Relaxed structures: AgAl3As2Se2

In AgAl3As2Se2, one As atom in 8 was replaced by S, Ge or Sn. All runs used one cell of 32 atoms, in which the atoms and the lattice relaxed.

S substituting for As in AgAl3As2Se2 (P-4m2), 1 in 8, relaxed in r2SCAN:
32
Lattice="0 7.9485 0 -8.0239 0 0 4.012 3.9743 11.8707" pbc="T T T"
Ag -4.012 0.026 0.049
Ag -4.012 3.949 0.049
Se -6.054 3.953 1.755
Se -1.97 3.953 1.755
Se -6.054 7.97 1.755
Se -1.97 7.97 1.755
Al -5.999 1.987 3.144
Al -2.025 1.987 3.144
Al -6.007 5.961 3.113
Al -2.016 5.961 3.113
As -4.012 1.987 4.541
S 0 1.987 4.511
As -4.012 5.961 4.516
As 0 5.961 4.495
Al -4.012 3.981 5.947
Al 0 3.977 5.931
Al -4.012 7.942 5.947
Al 0 7.946 5.931
As -1.99 3.948 7.323
As 1.99 3.948 7.323
As -1.99 7.975 7.323
As 1.99 7.975 7.323
Al -1.969 5.961 8.728
Al 1.969 5.961 8.728
Al -1.994 9.936 8.787
Al 1.994 9.936 8.787
Se -4.012 5.961 10.044
Se 0 5.961 10.13
Se -4.012 9.936 10.138
Se 0 9.936 10.174
Ag -4.012 4.027 11.834
Ag -4.012 7.896 11.834

S substituting for As in AgAl3As2Se2 (P-4m2), 1 in 8, relaxed in PBEsol:
32
Lattice="0 7.9713 0 -8.004 0 0 4.002 3.9856 11.7119" pbc="T T T"
Ag -4.002 0.026 0.059
Ag -4.002 3.96 0.059
Se -6.046 3.964 1.677
Se -1.958 3.964 1.677
Se -6.046 7.993 1.677
Se -1.958 7.993 1.677
Al -5.994 5.978 3.034
Al -2.01 5.978 3.034
Al -5.99 1.993 3.065
Al -2.014 1.993 3.065
S 0 1.993 4.438
As -4.002 5.978 4.442
As 0 5.978 4.419
As -4.002 1.993 4.472
Al 0 3.987 5.837
Al 0 7.97 5.837
Al -4.002 3.994 5.87
Al -4.002 7.963 5.87
As -1.981 3.957 7.246
As 1.981 3.957 7.246
As -1.981 8 7.246
As 1.981 8 7.246
Al -1.954 5.978 8.637
Al 1.954 5.978 8.637
Al -1.986 9.964 8.705
Al 1.986 9.964 8.705
Se -4.002 5.978 9.952
Se 0 5.978 10.061
Se -4.002 9.964 10.062
Se 0 9.964 10.11
Ag -4.002 4.041 11.663
Ag -4.002 7.916 11.663

S substituting for As in AgAl3As2Se2 (P-4m2), 1 in 8, relaxed in r2SCAN+D3(BJ)-ATM:
32
Lattice="0 7.9247 0 -7.9852 0 0 3.9926 3.9624 11.8183" pbc="T T T"
Ag -3.993 0.028 0.051
Ag -3.993 3.935 0.051
Se -6.027 3.941 1.743
Se -1.958 3.941 1.743
Se -6.027 7.946 1.743
Se -1.958 7.946 1.743
Al -5.972 1.981 3.126
Al -2.013 1.981 3.126
Al -5.979 5.944 3.096
Al -2.006 5.944 3.096
As -3.993 1.981 4.521
S 0 1.981 4.491
As -3.993 5.944 4.496
As 0 5.944 4.476
Al -3.993 3.969 5.922
Al 0 3.965 5.901
Al -3.993 7.918 5.922
Al 0 7.922 5.901
As -1.98 3.934 7.293
As 1.98 3.934 7.293
As -1.98 7.953 7.293
As 1.98 7.953 7.293
Al -1.958 5.944 8.687
Al 1.958 5.944 8.687
Al -1.984 9.906 8.753
Al 1.984 9.906 8.753
Se -3.993 5.944 10.001
Se 0 5.944 10.091
Se -3.993 9.906 10.102
Se 0 9.906 10.14
Ag -3.993 4.019 11.779
Ag -3.993 7.868 11.779

Ge substituting for As in AgAl3As2Se2 (P-4m2), 1 in 8, relaxed in r2SCAN:
32
Lattice="0 7.9893 0 -7.9398 0 0 3.9699 3.9946 12.0258" pbc="T T T"
Ag 0 4.026 0.032
Ag 0 7.958 0.032
Se -5.925 4.011 1.741
Se -2.015 4.011 1.741
Se -5.925 7.973 1.741
Se -2.015 7.973 1.741
Al -5.99 1.997 3.118
Al -1.95 1.997 3.118
Al -5.959 5.992 3.162
Al -1.98 5.992 3.162
As -3.97 1.997 4.56
Ge 0 1.997 4.602
As -3.97 5.992 4.579
As 0 5.992 4.592
Al -3.97 3.994 6.007
Al 0 3.982 6.024
Al -3.97 7.99 6.007
Al 0 8.002 6.024
As -1.994 4.014 7.464
As 1.994 4.014 7.464
As -1.994 7.97 7.464
As 1.994 7.97 7.464
Al -2 9.987 8.85
Al 2 9.987 8.85
Al -2.01 5.992 8.902
Al 2.01 5.992 8.902
Se 0 9.987 10.229
Se -3.97 5.992 10.332
Se 0 5.992 10.275
Se -3.97 9.987 10.268
Ag 0 8.015 11.985
Ag 0 11.958 11.985

Ge substituting for As in AgAl3As2Se2 (P-4m2), 1 in 8, relaxed in PBEsol:
32
Lattice="0 7.9949 0 -7.938 0 0 3.969 3.9974 11.8675" pbc="T T T"
Ag 0 4.03 0.038
Ag 0 7.962 0.038
Se -5.919 4.014 1.665
Se -2.019 4.014 1.665
Se -5.919 7.978 1.665
Se -2.019 7.978 1.665
Al -5.993 1.999 3.051
Al -1.945 1.999 3.051
Al -5.959 5.996 3.09
Al -1.978 5.996 3.09
As -3.969 1.999 4.478
Ge 0 1.999 4.528
As -3.969 5.996 4.504
As 0 5.996 4.521
Al -3.969 3.993 5.924
Al 0 3.984 5.941
Al -3.969 7.999 5.924
Al 0 8.008 5.941
As -1.994 4.019 7.381
As 1.994 4.019 7.381
As -1.994 7.973 7.381
As 1.994 7.973 7.381
Al -2.015 5.996 8.817
Al 2.015 5.996 8.817
Al -2.002 9.994 8.76
Al 2.002 9.994 8.76
Se 0 9.994 10.143
Se 0 5.996 10.192
Se -3.969 9.994 10.191
Se -3.969 5.996 10.263
Ag 0 8.019 11.819
Ag 0 11.968 11.819

Ge substituting for As in AgAl3As2Se2 (P-4m2), 1 in 8, relaxed in r2SCAN+D3(BJ)-ATM:
32
Lattice="0 7.9573 0 -7.9071 0 0 3.9536 3.9786 11.9809" pbc="T T T"
Ag 0 4.012 0.032
Ag 0 7.924 0.032
Se -5.9 3.995 1.73
Se -2.007 3.995 1.73
Se -5.9 7.941 1.73
Se -2.007 7.941 1.73
Al -5.966 1.989 3.103
Al -1.942 1.989 3.103
Al -5.935 5.968 3.147
Al -1.972 5.968 3.147
As -3.954 1.989 4.542
Ge 0 1.989 4.583
As -3.954 5.968 4.561
As 0 5.968 4.574
Al -3.954 3.978 5.984
Al 0 3.967 6.002
Al -3.954 7.958 5.984
Al 0 7.969 6.002
As -1.986 3.999 7.437
As 1.986 3.999 7.437
As -1.986 7.937 7.437
As 1.986 7.937 7.437
Al -1.992 9.947 8.819
Al 1.992 9.947 8.819
Al -2.002 5.968 8.872
Al 2.002 5.968 8.872
Se 0 5.968 10.242
Se -3.954 9.947 10.234
Se 0 9.947 10.194
Se -3.954 5.968 10.301
Ag 0 7.984 11.939
Ag 0 11.909 11.939

Sn substituting for As in AgAl3As2Se2 (P-4m2), 1 in 8, spin-polarized, relaxed in r2SCAN:
32
Lattice="0 8.0212 0 -7.9718 0 0 3.9859 4.0106 12.1054" pbc="T T T"
Ag 0 4.081 0.042
Ag 0 7.951 0.042
Se -5.922 4.056 1.721
Se -2.05 4.056 1.721
Se -5.922 7.976 1.721
Se -2.05 7.976 1.721
Al -5.912 2.005 3.03
Al -2.059 2.005 3.03
Al -5.969 6.016 3.179
Al -2.003 6.016 3.179
As -3.986 2.005 4.6
Sn 0 2.005 4.64
As -3.986 6.016 4.609
As 0 6.016 4.609
Al -3.986 4.024 6.047
Al -3.986 8.008 6.047
Al 0 4.109 6.175
Al 0 7.922 6.175
As -2.032 4.055 7.546
As 2.032 4.055 7.546
As -2.032 7.977 7.546
As 2.032 7.977 7.546
Al -2.013 10.027 8.894
Al 2.013 10.027 8.894
Al -2.047 6.016 9.014
Al 2.047 6.016 9.014
Se 0 10.027 10.244
Se 0 6.016 10.342
Se -3.986 10.027 10.315
Se -3.986 6.016 10.469
Ag 0 8.077 12.013
Ag 0 11.976 12.013

Sn substituting for As in AgAl3As2Se2 (P-4m2), 1 in 8, spin-polarized, relaxed in PBEsol:
32
Lattice="0 8.0221 0 -7.965 0 0 3.9825 4.011 11.9513" pbc="T T T"
Ag 0 4.081 0.053
Ag 0 7.952 0.053
Se -5.911 4.056 1.645
Se -2.054 4.056 1.645
Se -5.911 7.977 1.645
Se -2.054 7.977 1.645
Al -5.915 2.006 2.963
Al -2.05 2.006 2.963
Al -5.964 6.017 3.107
Al -2.001 6.017 3.107
As -3.982 2.006 4.519
As -3.982 6.017 4.534
As 0 6.017 4.534
Sn 0 2.006 4.574
Al -3.982 4.021 5.964
Al -3.982 8.012 5.964
Al 0 4.112 6.099
Al 0 7.921 6.099
As -2.034 4.058 7.466
As 2.034 4.058 7.466
As -2.034 7.975 7.466
As 2.034 7.975 7.466
Al -2.015 10.028 8.808
Al 2.015 10.028 8.808
Al -2.055 6.017 8.934
Al 2.055 6.017 8.934
Se -3.982 10.028 10.244
Se 0 10.028 10.16
Se 0 6.017 10.257
Se -3.982 6.017 10.408
Ag 0 8.07 11.847
Ag 0 11.985 11.847

Sn substituting for As in AgAl3As2Se2 (P-4m2), 1 in 8, spin-polarized, relaxed in r2SCAN+D3(BJ)-ATM:
32
Lattice="0 7.9895 0 -7.9406 0 0 3.9703 3.9948 12.0575" pbc="T T T"
Ag 0 4.07 0.043
Ag 0 7.914 0.043
Se -5.898 4.04 1.711
Se -2.042 4.04 1.711
Se -5.898 7.944 1.711
Se -2.042 7.944 1.711
Al -5.891 1.997 3.017
Al -2.05 1.997 3.017
Al -5.946 5.992 3.163
Al -1.995 5.992 3.163
As -3.97 1.997 4.579
Sn 0 1.997 4.623
As -3.97 5.992 4.589
As 0 5.992 4.588
Al -3.97 4.008 6.022
Al -3.97 7.977 6.022
Al 0 4.095 6.152
Al 0 7.889 6.152
As -2.026 4.04 7.517
As 2.026 4.04 7.517
As -2.026 7.944 7.517
As 2.026 7.944 7.517
Al -2.006 9.987 8.859
Al 2.006 9.987 8.859
Al -2.041 5.992 8.984
Al 2.041 5.992 8.984
Se 0 9.987 10.204
Se 0 5.992 10.305
Se -3.97 9.987 10.276
Se -3.97 5.992 10.438
Ag 0 8.046 11.964
Ag 0 11.928 11.964
